Relaxed structures from a DFT study of these cases:
- an O vacancy with 2 La in place of 2 Hf beside it near the interface of amorphous HfO2 on amorphous In2O3
- an O vacancy near the interface of amorphous HfO2 on amorphous In2O3

They can include metastable forms and reference structures, such as a clean host or a free molecule. Learned potentials proposed many of the starting structures, and made any amorphous part.

A periodic cell (Hf38In52La2O157), relaxed in r2SCAN:
249
Lattice="11 0 0 0 11 0 0 0 26.2338" pbc="T T T"
O 10.867 9.469 0.079
Hf 5.303 5.481 0.167
O 5.797 9.482 0.231
Hf 7.687 8.161 0.329
O 9.479 7.197 0.395
O 1.086 0.809 0.491
O 10.864 4.532 0.458
In 9.74 0.172 0.611
O 3.709 6.536 0.599
O 7.67 0.831 0.688
O 2.657 3.681 0.945
In 1.641 5.707 0.87
O 2.833 9.674 1.183
In 0.72 2.833 1.323
In 5.684 0.36 1.37
In 4.364 8.303 1.547
O 3.74 1.293 1.556
O 8.644 9.426 1.746
O 9.873 1.914 1.829
O 6.461 7.489 1.885
In 7.918 2.866 1.99
O 5.487 4.717 1.995
In 10.643 8.4 2.014
O 1.435 7.377 2.246
In 2.135 0.164 2.49
O 6.067 2.071 2.574
In 4.164 3.11 2.641
O 1.003 4.833 2.86
O 8.196 4.726 2.978
O 0.197 10.244 3.142
O 1.34 1.975 3.225
O 5.568 10.185 3.205
In 6.45 5.933 3.428
In 7.383 9.088 3.374
O 4.212 7.489 3.506
In 10.095 5.332 3.57
O 9.87 7.434 3.737
In 10.257 1.368 3.863
In 2.325 6.492 3.891
O 8.224 1.97 4.019
O 3.465 4.505 4.15
In 6.324 0.94 4.515
O 2.687 10.562 4.499
O 4.337 1.992 4.596
O 10.394 3.405 4.631
In 1.534 3.608 4.619
O 7.068 7.518 4.626
In 4.224 9.05 4.931
O 7.862 10.405 4.927
In 0.82 9.657 5.142
O 6.408 4.951 5.364
O 2.227 8.08 5.394
In 8.296 3.547 5.465
O 1.246 5.578 5.56
O 10.66 0.483 5.691
O 9.228 5.457 5.668
In 8.935 7.492 5.674
In 4.772 3.7 5.778
In 3.207 0.883 6.112
O 6.692 2.349 6.168
O 5.098 10.686 6.159
O 1.806 2.534 6.381
O 10.349 8.876 6.479
O 4.631 7.904 6.699
In 8.959 10.525 6.661
In 10.752 4.928 7.028
In 2.651 6.713 7.041
In 6.057 6.318 7.073
O 4.206 5.188 7.206
O 7.595 7.888 7.228
O 4.21 2.328 7.431
O 9.633 3.072 7.35
In 0.321 1.556 7.508
O 1.867 10.844 7.519
In 6.003 1.324 7.809
In 5.747 9.288 7.933
O 1.602 4.994 8.095
O 7.401 10.735 8.093
O 10.092 6.446 8.325
O 10.12 0.068 8.387
In 2.981 3.576 8.546
O 7.309 5.131 8.524
O 1.697 7.66 8.603
In 0.349 9.217 8.571
O 4.702 10.927 8.959
In 8.264 7.122 9.109
O 5.971 7.598 9.159
O 1.532 2.102 9.305
In 8.716 3.432 9.277
In 2.664 0.28 9.545
O 6.643 2.373 9.518
In 0.734 5.993 9.705
O 9.544 8.845 9.707
O 10.524 4.23 9.862
In 8.626 10.773 10.02
O 4.097 4.162 10.149
In 6.079 4.492 10.122
O 1.367 9.925 10.382
O 9.33 1.748 10.589
In 5.577 0.859 10.778
O 6.64 10.021 10.84
In 0.389 2.782 11.064
O 7.894 4.242 11.203
O 7.945 7.257 11.212
In 5.706 7.961 11.206
O 3.607 1.115 11.262
O 3.595 7.397 11.277
O 1.724 4.692 11.433
O 0.469 7.101 11.41
O 5.782 5.846 11.74
In 9.706 8.247 11.788
In 1.995 8.576 11.844
In 3.697 5.38 11.929
O 8.948 10.241 12.151
O 6.675 1.288 12.444
In 8.328 2.569 12.36
O 1.064 1.644 12.748
In 7.734 5.763 12.743
O 10.257 3.665 12.796
In 0.316 5.442 12.872
In 3.1 2.221 12.981
O 4.487 3.704 13.089
In 7.053 10.355 13.148
O 5.857 8.677 13.212
O 0.213 8.995 13.191
O 9.571 6.727 13.384
O 3.118 9.068 13.532
In 10.247 10.769 13.69
O 9.305 1.607 13.975
O 7.278 3.579 14.055
O 1.631 3.984 14.187
O 4.107 6.077 14.184
O 3.72 1.008 14.551
Hf 0.191 2.653 14.555
O 6.853 6.054 14.597
O 0.952 6.444 14.599
Hf 4.535 8.114 14.739
Hf 5.458 4.37 14.764
In 2.26 10.466 14.767
O 9.003 9.326 14.874
Hf 10.517 7.819 15.008
O 6.995 0.374 15.098
O 0.537 0.579 15.129
Hf 8.004 2.318 15.546
Hf 2.529 5.478 15.486
O 9.752 3.703 15.601
O 1.059 8.899 15.663
O 3.684 3.825 15.865
O 6.142 8.387 15.903
O 3.886 9.796 16.024
Hf 4.991 0.664 16.146
O 5.988 2.655 16.184
O 9.35 6.555 16.255
O 3.301 7.245 16.278
O 9.196 1.008 16.542
O 0.982 2.494 16.549
Hf 7.228 6.875 16.451
Hf 8.239 10.216 16.572
O 5.747 5.404 16.688
Hf 9.486 4.763 17.297
O 1.942 5.078 17.344
Hf 2.251 8.624 17.296
O 10.205 9.887 17.324
Hf 0.13 0.787 17.414
O 8.105 3.277 17.436
O 6.292 10.719 17.412
O 3.801 1.231 17.624
Hf 2.637 3.13 17.606
O 8.015 8.452 17.696
O 1.753 10.559 17.663
Hf 6.323 4.036 17.97
O 0.615 7.685 18.111
O 7.719 5.643 18.232
O 4.479 3.522 18.532
O 10.703 4.482 18.775
O 8.373 10.492 18.906
O 1.53 1.646 18.956
O 10.105 1.647 19.021
Hf 10.023 8.69 18.978
Hf 6.586 9.626 19.04
O 3.082 8.882 19.146
Hf 2.953 0.082 19.267
O 5.948 7.781 19.386
O 2.283 3.832 19.633
La 1.582 6.104 19.586
O 8.989 7.256 19.95
O 4.945 10.634 19.866
Hf 0.289 3.007 20.082
O 6.224 4.405 20.092
Hf 7.137 6.388 20.26
Hf 8.999 0.657 20.39
O 10.499 10.091 20.371
Hf 4.178 3.537 20.507
O 7.205 1.75 20.614
O 3.722 1.601 20.8
O 0.29 7.689 20.773
O 6.978 10.067 21.115
O 2.12 10.578 21.132
O 9.619 2.517 21.336
O 0.275 4.939 21.275
La 4.443 8.504 21.283
O 8.46 5.136 21.375
Hf 5.672 0.731 21.536
O 5.626 6.545 21.677
Hf 7.484 3.475 21.832
O 3.255 4.73 21.85
O 1.139 2.471 21.943
Hf 9.859 6.598 21.896
Hf 0.792 9.252 21.977
O 7.857 7.588 22.081
O 5.408 2.805 22.168
O 2.493 7.875 22.228
O 9.135 0.156 22.361
Hf 2.505 1.011 22.687
O 4.276 10.734 22.659
O 9.958 8.591 22.839
Hf 7.994 9.539 22.911
Hf 1.283 4.382 23.004
Hf 10.215 1.707 23.217
O 0.731 0.298 23.294
O 6.521 4.677 23.314
O 0.443 6.366 23.393
O 6.718 0.267 23.52
O 8.242 2.705 23.499
Hf 4.444 4.38 23.536
Hf 6.679 6.675 23.514
O 6.034 8.734 23.553
O 3.005 2.76 23.73
O 10.801 3.515 24.048
O 8.979 6.256 23.993
O 1.112 8.919 24.051
O 4.667 6.328 24.2
Hf 2.543 7.208 24.189
O 2.532 5.157 24.386
Hf 4.999 10.225 24.568
O 3.028 0.368 24.746
Hf 10.403 7.811 24.813
O 8.428 8.984 24.872
O 9.368 1.024 24.972
O 3.514 8.855 24.969
Hf 7.408 1.696 25.066
In 9.372 4.611 25.261
O 5.413 1.089 25.541
O 4.899 3.798 25.452
O 6.831 6.543 25.641
O 1.192 7.216 25.746
Hf 1.81 10.02 25.685
In 3.474 2.194 25.81
O 7.839 3.477 26.134

A periodic cell (Hf38In52La2O157), relaxed in r2SCAN:
249
Lattice="11 0 0 0 11 0 0 0 26.2338" pbc="T T T"
O 10.87 9.485 0.048
Hf 5.303 5.517 0.159
O 5.795 9.497 0.222
Hf 7.681 8.166 0.325
O 9.48 7.204 0.389
O 1.078 0.847 0.476
O 10.855 4.552 0.482
In 9.75 0.178 0.635
O 3.695 6.569 0.552
O 7.682 0.842 0.716
O 2.657 3.709 0.939
In 1.644 5.721 0.868
O 2.805 9.728 1.105
In 0.723 2.844 1.303
In 5.687 0.383 1.372
In 4.306 8.337 1.518
O 3.748 1.324 1.551
O 8.641 9.417 1.742
O 9.875 1.935 1.84
O 6.425 7.491 1.852
In 7.92 2.877 1.996
O 5.467 4.737 1.986
In 10.657 8.403 1.981
O 1.471 7.416 2.217
In 2.127 0.18 2.455
O 6.07 2.092 2.59
In 4.165 3.127 2.648
O 8.194 4.754 2.947
O 1.016 4.878 2.871
O 0.182 10.267 3.098
O 1.347 2 3.211
O 5.55 10.214 3.204
In 6.444 5.944 3.413
In 7.355 9.116 3.355
O 4.192 7.526 3.485
In 10.088 5.343 3.557
O 9.942 7.451 3.747
In 10.264 1.408 3.868
In 2.314 6.515 3.883
O 8.225 2.003 4.044
O 3.476 4.521 4.153
In 6.317 0.963 4.529
O 2.657 10.584 4.487
O 4.333 2.001 4.609
O 10.407 3.434 4.643
In 1.546 3.627 4.611
O 7.095 7.527 4.585
In 4.196 9.072 4.923
O 7.839 10.424 4.918
In 0.784 9.652 5.086
O 6.403 4.967 5.362
O 2.208 8.102 5.386
In 8.283 3.566 5.49
O 1.268 5.593 5.568
O 10.661 0.493 5.679
O 9.22 5.47 5.652
In 8.939 7.506 5.658
In 4.772 3.708 5.787
In 3.189 0.89 6.116
O 6.682 2.359 6.2
O 5.065 10.686 6.173
O 1.798 2.548 6.378
O 10.338 8.901 6.464
In 8.947 10.546 6.645
O 4.615 7.908 6.685
In 10.754 4.94 7.002
In 2.644 6.73 7.035
In 6.044 6.327 7.086
O 4.196 5.194 7.21
O 7.583 7.89 7.204
O 4.194 2.333 7.443
O 9.632 3.093 7.361
In 0.316 1.574 7.506
O 1.86 10.876 7.562
In 5.984 1.346 7.857
In 5.721 9.306 7.927
O 1.588 5.011 8.101
O 7.382 10.746 8.075
O 10.085 6.457 8.289
O 10.101 0.095 8.374
In 2.976 3.602 8.546
O 7.304 5.129 8.535
O 1.693 7.69 8.596
In 0.364 9.265 8.557
O 4.692 10.941 9.007
In 8.265 7.14 9.084
O 5.963 7.609 9.14
O 1.517 2.139 9.315
In 8.709 3.451 9.289
In 2.657 0.325 9.585
O 6.633 2.365 9.573
In 0.712 6.031 9.684
O 9.558 8.853 9.676
O 10.492 4.291 9.896
In 8.608 10.783 9.993
O 4.087 4.2 10.143
In 6.073 4.487 10.137
O 1.352 9.96 10.412
O 9.337 1.766 10.593
O 6.668 10.005 10.827
In 5.569 0.821 10.86
In 0.374 2.825 11.055
O 7.886 4.245 11.227
O 7.956 7.271 11.188
In 5.722 7.984 11.197
O 3.592 1.156 11.315
O 3.61 7.413 11.27
O 0.49 7.113 11.408
O 1.721 4.685 11.455
O 5.784 5.869 11.73
In 9.723 8.254 11.762
In 2.019 8.586 11.842
In 3.7 5.393 11.931
O 9.015 10.259 12.09
In 8.316 2.57 12.377
O 6.732 1.213 12.484
O 0.976 1.56 12.708
In 7.731 5.793 12.727
O 10.266 3.664 12.815
In 0.3 5.453 12.867
In 3.053 2.262 13.043
O 4.504 3.702 13.077
O 5.878 8.691 13.213
O 0.229 9.017 13.184
In 7.196 10.296 13.231
In 10.51 10.96 13.336
O 9.573 6.752 13.361
O 3.13 9.08 13.539
O 9.307 1.581 13.976
O 7.274 3.561 14.075
O 1.674 3.884 14.158
O 4.084 6.076 14.167
O 3.695 1.026 14.586
Hf 0.161 2.649 14.594
O 6.838 6.055 14.572
O 0.9 6.393 14.629
Hf 4.547 8.108 14.726
Hf 5.458 4.362 14.76
O 8.9 9.281 14.811
In 2.27 10.454 14.815
Hf 10.49 7.888 14.991
O 6.986 0.383 15.126
O 0.529 0.564 15.104
Hf 2.517 5.474 15.486
Hf 7.997 2.294 15.556
O 9.754 3.705 15.608
O 1.097 8.857 15.654
O 3.683 3.824 15.863
O 6.138 8.383 15.902
O 3.905 9.782 16.035
Hf 4.994 0.653 16.162
O 5.983 2.647 16.2
O 9.353 6.564 16.245
O 3.311 7.219 16.286
Hf 7.237 6.872 16.427
Hf 8.242 10.194 16.53
O 9.193 0.995 16.559
O 0.963 2.467 16.567
O 5.757 5.402 16.671
O 10.204 9.82 17.234
Hf 9.487 4.772 17.301
O 1.927 5.048 17.338
Hf 2.255 8.597 17.31
Hf 0.116 0.752 17.407
O 8.111 3.278 17.432
O 6.302 10.715 17.423
Hf 2.635 3.104 17.607
O 3.806 1.213 17.652
O 8.003 8.44 17.69
O 1.753 10.537 17.654
Hf 6.324 4.033 17.959
O 0.623 7.661 18.111
O 7.717 5.644 18.22
O 4.47 3.542 18.519
O 10.695 4.451 18.779
Hf 10 8.662 18.93
O 8.418 10.46 18.89
O 1.523 1.612 18.959
O 10.106 1.602 19.032
Hf 6.614 9.621 19.037
O 3.056 8.885 19.18
Hf 2.944 0.065 19.287
O 5.956 7.785 19.407
O 2.278 3.79 19.63
La 1.591 6.058 19.579
O 8.997 7.232 19.933
O 4.955 10.602 19.885
Hf 0.282 2.97 20.086
O 6.234 4.389 20.079
Hf 7.142 6.372 20.25
O 10.514 10.031 20.335
Hf 9.004 0.619 20.409
Hf 4.188 3.521 20.497
O 7.223 1.738 20.609
O 3.736 1.586 20.789
O 0.302 7.621 20.762
O 7.052 10.101 21.098
O 2.068 10.607 21.186
O 9.62 2.491 21.343
O 0.282 4.896 21.272
La 4.47 8.485 21.304
O 8.467 5.117 21.362
Hf 5.682 0.727 21.531
O 5.636 6.513 21.678
Hf 7.503 3.454 21.831
O 3.263 4.722 21.824
Hf 9.864 6.561 21.89
Hf 0.797 9.172 21.922
O 1.119 2.417 21.963
O 7.861 7.58 22.063
O 5.423 2.798 22.157
O 2.504 7.844 22.206
O 9.236 0.117 22.379
Hf 2.522 1.014 22.732
O 4.289 10.733 22.654
O 9.967 8.561 22.811
Hf 8.017 9.53 22.902
Hf 1.298 4.372 23.004
Hf 10.244 1.707 23.252
O 6.542 4.67 23.313
O 0.447 6.349 23.37
O 6.745 0.267 23.51
O 8.27 2.702 23.504
Hf 4.461 4.403 23.515
Hf 6.699 6.67 23.507
O 6.049 8.736 23.531
O 0.82 0.389 23.594
O 3.018 2.789 23.716
O 8.985 6.249 23.983
O 1.104 8.909 24.008
O 10.816 3.527 24.066
O 4.687 6.346 24.191
Hf 2.547 7.22 24.19
O 2.554 5.171 24.364
Hf 5.026 10.243 24.569
O 3.136 0.416 24.766
Hf 10.403 7.809 24.799
O 3.498 8.895 24.919
O 8.432 8.972 24.858
O 9.373 1.024 24.995
Hf 7.433 1.707 25.078
In 9.379 4.622 25.27
O 4.912 3.833 25.441
O 5.459 1.115 25.548
O 6.853 6.541 25.629
Hf 1.778 10.114 25.573
O 1.17 7.19 25.718
In 3.512 2.24 25.812
O 7.851 3.482 26.137

A periodic cell (Hf38In52La2O157, charge +2), relaxed in r2SCAN:
249
Lattice="11 0 0 0 11 0 0 0 26.2338" pbc="T T T"
O 10.861 9.466 0.066
Hf 5.309 5.482 0.169
O 5.794 9.483 0.226
Hf 7.678 8.157 0.326
O 9.473 7.194 0.398
O 1.082 0.802 0.475
O 10.847 4.53 0.495
In 9.723 0.159 0.612
O 3.707 6.53 0.593
O 7.665 0.832 0.687
In 1.653 5.682 0.846
O 2.644 3.672 0.938
O 2.805 9.662 1.184
In 0.711 2.798 1.271
In 5.684 0.36 1.366
O 3.74 1.29 1.547
In 4.356 8.305 1.53
O 8.629 9.42 1.746
O 9.865 1.905 1.827
O 6.442 7.478 1.87
In 7.915 2.863 1.988
O 5.484 4.703 1.991
In 10.63 8.403 1.993
O 1.437 7.381 2.22
In 2.132 0.169 2.486
O 6.07 2.061 2.586
In 4.165 3.099 2.641
O 1.026 4.908 2.885
O 8.188 4.725 2.982
O 0.186 10.252 3.115
O 1.337 1.997 3.2
O 5.54 10.188 3.208
In 6.436 5.93 3.418
In 7.351 9.1 3.363
In 10.084 5.34 3.549
O 4.204 7.495 3.497
O 9.925 7.445 3.75
In 10.263 1.387 3.859
In 2.333 6.496 3.885
O 8.23 1.986 4.037
O 3.478 4.497 4.146
In 6.319 0.95 4.524
O 2.654 10.575 4.507
O 4.333 1.981 4.607
O 10.41 3.429 4.631
In 1.549 3.613 4.605
O 7.079 7.514 4.602
In 4.197 9.061 4.917
O 7.832 10.408 4.927
In 0.78 9.637 5.099
O 6.401 4.953 5.361
O 2.207 8.088 5.381
In 8.281 3.568 5.462
O 1.288 5.578 5.58
O 10.659 0.487 5.683
O 9.228 5.471 5.66
In 8.928 7.506 5.656
In 4.77 3.692 5.781
In 3.189 0.883 6.122
O 6.689 2.353 6.191
O 5.064 10.673 6.183
O 1.802 2.55 6.382
O 10.33 8.89 6.484
In 8.944 10.549 6.648
O 4.608 7.895 6.687
In 10.769 4.936 6.988
In 6.047 6.323 7.049
In 2.65 6.72 7.03
O 4.199 5.183 7.213
O 7.574 7.881 7.21
O 4.196 2.325 7.443
O 9.642 3.106 7.37
In 0.311 1.579 7.5
O 1.854 10.874 7.572
In 5.992 1.347 7.848
In 5.708 9.317 7.904
O 1.581 5.009 8.119
O 7.384 10.745 8.09
O 10.076 6.416 8.336
O 10.097 0.107 8.378
In 2.978 3.599 8.534
O 7.295 5.158 8.538
O 1.661 7.68 8.581
In 0.361 9.29 8.559
O 4.697 10.953 9.016
In 8.241 7.16 9.096
O 5.961 7.662 9.161
O 1.506 2.147 9.318
In 8.694 3.47 9.277
In 2.657 0.333 9.58
O 6.631 2.389 9.562
In 0.736 6.028 9.71
O 9.55 8.858 9.675
O 10.462 4.324 9.932
In 8.614 10.802 9.988
O 4.074 4.199 10.149
In 6.056 4.508 10.123
O 1.351 9.965 10.407
O 9.334 1.792 10.591
In 5.558 0.873 10.846
O 6.663 10.057 10.881
In 0.368 2.822 11.05
O 7.863 4.268 11.225
O 7.931 7.306 11.201
In 5.7 8.011 11.201
O 3.581 1.161 11.314
O 3.58 7.425 11.277
O 0.473 7.123 11.418
O 1.707 4.696 11.452
O 5.761 5.891 11.723
In 9.709 8.272 11.76
In 3.688 5.392 11.933
In 1.983 8.603 11.852
O 9.008 10.283 12.088
In 8.325 2.598 12.371
O 6.718 1.26 12.485
O 0.97 1.577 12.722
In 7.709 5.811 12.716
O 10.261 3.678 12.808
In 0.293 5.468 12.873
In 3.046 2.259 13.034
O 4.486 3.708 13.081
O 5.837 8.711 13.208
O 0.208 9.024 13.192
In 7.167 10.314 13.202
O 9.552 6.756 13.361
In 10.485 10.961 13.366
O 3.074 9.075 13.566
O 9.299 1.601 13.979
O 7.26 3.574 14.075
O 1.648 3.928 14.162
O 4.078 6.081 14.174
O 3.696 1.031 14.579
Hf 0.154 2.665 14.592
O 6.834 6.041 14.578
O 0.892 6.438 14.628
Hf 4.511 8.113 14.719
Hf 5.431 4.359 14.773
O 8.886 9.291 14.791
In 2.26 10.486 14.835
Hf 10.431 7.871 14.982
O 6.983 0.38 15.11
O 0.52 0.584 15.115
Hf 2.495 5.485 15.49
Hf 7.998 2.297 15.563
O 9.735 3.709 15.607
O 1.017 8.906 15.692
O 3.666 3.832 15.859
O 6.128 8.372 15.864
O 3.886 9.788 16.044
Hf 4.992 0.668 16.16
O 5.978 2.647 16.193
O 9.325 6.557 16.238
O 3.271 7.247 16.261
Hf 7.22 6.866 16.453
Hf 8.213 10.193 16.505
O 9.186 0.977 16.562
O 0.952 2.491 16.567
O 5.744 5.396 16.683
O 10.221 9.791 17.213
Hf 9.476 4.771 17.315
O 1.929 5.071 17.346
Hf 2.263 8.612 17.338
Hf 0.124 0.792 17.415
O 8.105 3.271 17.441
O 6.307 10.718 17.417
O 3.798 1.226 17.633
Hf 2.629 3.129 17.625
O 7.971 8.443 17.655
O 1.735 10.547 17.671
Hf 6.321 4.031 17.977
O 0.635 7.68 18.137
O 7.715 5.644 18.227
O 4.47 3.528 18.526
O 10.694 4.474 18.784
O 1.532 1.642 18.949
O 8.479 10.433 18.853
O 10.106 1.625 19.024
Hf 10.039 8.674 19.004
Hf 6.633 9.622 19.038
O 3.099 8.884 19.151
Hf 2.966 0.084 19.278
O 5.958 7.8 19.395
O 2.279 3.822 19.637
La 1.589 6.089 19.623
O 8.982 7.268 19.93
O 4.972 10.617 19.875
Hf 0.282 2.993 20.088
O 6.219 4.41 20.085
Hf 7.133 6.388 20.265
Hf 8.987 0.635 20.401
O 10.523 10.085 20.37
Hf 4.183 3.536 20.508
O 7.213 1.762 20.586
O 3.731 1.596 20.786
O 0.278 7.681 20.775
O 7.085 10.122 21.066
O 2.129 10.574 21.134
O 9.62 2.497 21.335
O 0.272 4.925 21.283
La 4.446 8.506 21.29
O 8.467 5.134 21.358
Hf 5.69 0.738 21.531
O 5.626 6.543 21.671
Hf 7.496 3.472 21.828
O 3.257 4.731 21.843
O 1.136 2.459 21.947
Hf 9.862 6.586 21.908
Hf 0.798 9.249 21.983
O 7.86 7.586 22.072
O 5.418 2.799 22.157
O 2.488 7.869 22.218
O 9.168 0.146 22.367
O 4.288 10.74 22.649
Hf 2.516 1.009 22.689
O 9.962 8.583 22.841
Hf 8.01 9.538 22.911
Hf 1.29 4.37 23.013
Hf 10.228 1.702 23.225
O 0.752 0.29 23.317
O 6.525 4.68 23.3
O 0.445 6.357 23.39
O 6.729 0.269 23.499
O 8.255 2.711 23.497
Hf 4.45 4.386 23.532
Hf 6.681 6.677 23.512
O 6.036 8.743 23.519
O 3.009 2.765 23.721
O 8.982 6.25 23.991
O 10.815 3.508 24.07
O 1.115 8.906 24.052
O 4.668 6.335 24.187
Hf 2.547 7.207 24.186
O 2.537 5.156 24.391
Hf 5.003 10.229 24.559
O 3.046 0.371 24.743
Hf 10.401 7.807 24.815
O 8.422 8.977 24.868
O 9.369 1.021 24.974
O 3.514 8.858 24.965
Hf 7.414 1.701 25.062
In 9.374 4.609 25.267
O 4.904 3.804 25.447
O 5.423 1.09 25.53
O 6.833 6.541 25.63
O 1.184 7.194 25.741
Hf 1.806 10.031 25.667
In 3.49 2.199 25.8
O 7.838 3.477 26.134

A periodic cell (Hf38In52La2O157, charge +1, net moment 1 μB), relaxed in r2SCAN:
249
Lattice="11 0 0 0 11 0 0 0 26.2338" pbc="T T T"
O 10.865 9.461 0.011
Hf 5.34 5.477 0.207
O 5.813 9.453 0.201
Hf 7.68 8.138 0.323
O 9.498 7.141 0.352
O 1.093 0.789 0.476
O 10.947 4.567 0.45
In 9.798 0.193 0.59
O 3.743 6.532 0.61
O 7.713 0.81 0.683
In 1.697 5.739 0.858
O 2.696 3.671 0.973
O 2.855 9.659 1.113
In 0.754 2.849 1.333
In 5.721 0.338 1.359
O 3.772 1.261 1.56
In 4.372 8.302 1.583
O 8.664 9.369 1.732
O 9.893 1.941 1.818
O 6.436 7.437 1.849
In 7.933 2.879 2.004
O 5.521 4.687 2.021
In 10.658 8.389 2.009
O 1.465 7.396 2.237
In 2.135 0.145 2.447
O 6.092 2.046 2.564
In 4.18 3.091 2.656
O 8.239 4.774 2.898
O 1.03 4.854 2.871
O 0.195 10.248 3.096
O 1.363 1.972 3.219
O 5.572 10.153 3.172
In 6.485 5.918 3.441
In 7.4 9.096 3.372
O 4.207 7.489 3.53
In 10.113 5.336 3.59
O 9.946 7.447 3.773
In 10.271 1.397 3.857
In 2.32 6.494 3.906
O 8.234 2.013 4.036
O 3.485 4.497 4.161
In 6.332 0.953 4.528
O 2.669 10.574 4.487
O 4.364 1.988 4.607
O 10.415 3.413 4.641
In 1.552 3.613 4.622
O 7.122 7.513 4.598
In 4.197 9.056 4.942
O 7.857 10.434 4.908
In 0.793 9.654 5.102
O 6.431 4.952 5.385
O 2.206 8.094 5.4
In 8.319 3.539 5.531
O 1.27 5.578 5.585
O 10.668 0.499 5.678
O 9.241 5.454 5.671
In 8.96 7.491 5.699
In 4.785 3.708 5.789
In 3.203 0.888 6.119
O 6.706 2.337 6.205
O 5.074 10.675 6.167
O 1.817 2.553 6.392
O 10.342 8.915 6.477
In 8.952 10.556 6.647
O 4.615 7.904 6.704
In 10.767 4.959 7.053
In 6.05 6.329 7.106
In 2.649 6.745 7.064
O 4.203 5.193 7.221
O 7.583 7.898 7.216
O 4.206 2.342 7.441
O 9.64 3.105 7.381
In 0.325 1.587 7.513
O 1.866 10.893 7.57
In 5.993 1.36 7.871
In 5.723 9.316 7.93
O 1.601 5.051 8.142
O 7.388 10.757 8.081
O 10.097 6.516 8.289
O 10.103 0.117 8.376
In 2.988 3.622 8.542
O 7.303 5.147 8.565
O 1.705 7.725 8.626
In 0.352 9.278 8.576
O 4.695 10.957 9.01
In 8.27 7.171 9.107
O 5.961 7.623 9.146
O 1.516 2.175 9.328
In 8.692 3.479 9.307
In 2.652 0.352 9.585
O 6.631 2.389 9.587
In 0.715 6.086 9.724
O 9.556 8.876 9.697
O 10.471 4.354 9.876
In 8.619 10.82 9.984
O 4.066 4.2 10.178
In 6.054 4.512 10.162
O 1.333 10.009 10.433
O 9.342 1.821 10.612
O 6.672 10.018 10.846
In 5.574 0.831 10.864
In 0.364 2.919 11.055
O 7.941 7.316 11.204
In 5.696 8.007 11.192
O 3.596 1.152 11.323
O 7.865 4.284 11.261
O 3.585 7.439 11.255
O 1.676 4.765 11.497
O 0.466 7.179 11.451
O 5.761 5.899 11.746
In 9.698 8.305 11.815
In 2.01 8.625 11.839
In 3.675 5.433 11.95
O 9.041 10.33 12.048
In 8.291 2.609 12.399
O 6.733 1.226 12.49
O 0.981 1.644 12.705
In 7.713 5.856 12.741
O 10.253 3.731 12.839
In 3.061 2.282 13.016
In 0.263 5.55 12.952
O 4.479 3.737 13.105
O 5.85 8.7 13.207
In 7.204 10.29 13.197
In 10.526 0.062 13.268
O 0.216 9.104 13.257
O 9.533 6.822 13.415
O 3.14 9.106 13.525
O 9.3 1.627 13.989
O 7.237 3.55 14.131
O 1.641 3.982 14.198
O 4.04 6.122 14.177
O 3.661 1.066 14.588
Hf 0.15 2.722 14.58
O 6.783 6.059 14.585
O 8.721 9.309 14.649
O 0.82 6.477 14.75
Hf 4.543 8.14 14.72
Hf 5.427 4.377 14.79
In 2.256 10.483 14.768
O 6.918 0.424 15.122
O 0.524 0.621 15.101
Hf 10.454 8.074 15.093
Hf 2.475 5.544 15.519
Hf 7.983 2.291 15.586
O 9.737 3.717 15.644
O 1.194 8.894 15.664
O 3.655 3.877 15.905
O 6.179 8.438 15.877
O 3.864 9.814 16.051
Hf 4.946 0.702 16.169
O 5.962 2.661 16.255
O 9.307 6.609 16.308
O 3.357 7.236 16.337
Hf 7.2 6.863 16.431
Hf 8.088 10.146 16.423
O 9.159 0.899 16.549
O 0.944 2.514 16.594
O 5.753 5.405 16.719
O 10.053 9.481 16.839
Hf 0.111 0.836 17.338
Hf 9.485 4.8 17.327
Hf 2.307 8.643 17.32
O 1.899 5.103 17.379
O 6.22 10.718 17.423
O 8.115 3.286 17.463
Hf 2.628 3.187 17.645
O 3.732 1.205 17.662
O 7.883 8.413 17.755
O 1.582 10.527 17.776
Hf 6.326 4.03 17.999
O 0.648 7.741 18.197
O 7.722 5.661 18.269
O 4.482 3.495 18.556
Hf 9.877 8.662 18.709
O 8.445 10.482 18.733
O 10.681 4.469 18.822
O 10.112 1.612 19.005
O 1.528 1.701 18.972
Hf 6.596 9.669 19.044
O 3.132 8.956 19.167
Hf 2.913 0.104 19.311
O 5.982 7.844 19.504
O 2.292 3.882 19.674
La 1.535 6.147 19.667
O 4.957 10.63 19.935
O 9.278 7.181 19.969
Hf 0.289 2.998 20.094
O 6.249 4.411 20.111
O 10.441 9.963 20.156
Hf 8.957 0.625 20.321
Hf 7.214 6.404 20.266
O 7.209 1.762 20.547
Hf 4.187 3.523 20.536
O 3.698 1.597 20.837
O 7.187 10.192 21.036
O 0.587 7.784 21.198
O 2.001 10.623 21.188
O 9.596 2.48 21.308
O 0.28 4.952 21.348
La 4.397 8.442 21.288
O 8.48 5.141 21.403
Hf 5.703 0.729 21.547
O 5.661 6.489 21.66
Hf 7.493 3.469 21.797
O 3.26 4.592 21.941
O 1.105 2.451 21.993
Hf 9.914 6.562 21.989
O 7.867 7.595 22.006
Hf 0.338 9.728 22.039
O 2.599 7.262 22.085
O 5.438 2.759 22.172
O 9.474 10.983 22.255
O 4.293 10.72 22.645
Hf 2.55 1.001 22.736
O 9.876 8.537 22.922
Hf 7.982 9.507 22.911
Hf 1.314 4.361 23.06
Hf 10.21 1.784 23.227
O 6.546 4.627 23.32
O 8.237 2.611 23.434
O 6.778 0.239 23.464
O 0.759 0.357 23.452
O 0.405 6.296 23.548
Hf 6.697 6.63 23.479
O 6.051 8.717 23.466
Hf 4.48 4.332 23.588
O 3.008 2.728 23.797
O 1.172 8.891 23.875
O 8.94 6.244 23.963
O 10.781 3.528 24.085
Hf 2.56 7.152 24.145
O 4.691 6.289 24.18
O 2.54 5.125 24.47
Hf 5.026 10.193 24.557
O 3.09 0.321 24.762
Hf 10.438 7.806 24.831
O 3.549 8.814 24.846
O 9.366 0.978 24.925
O 8.381 8.985 24.877
Hf 7.433 1.699 25.077
In 9.4 4.706 25.34
O 5.459 1.062 25.514
O 4.938 3.776 25.502
O 6.852 6.516 25.613
Hf 1.825 9.948 25.608
In 3.497 2.161 25.848
O 1.272 7.338 25.755
O 7.9 3.463 26.115
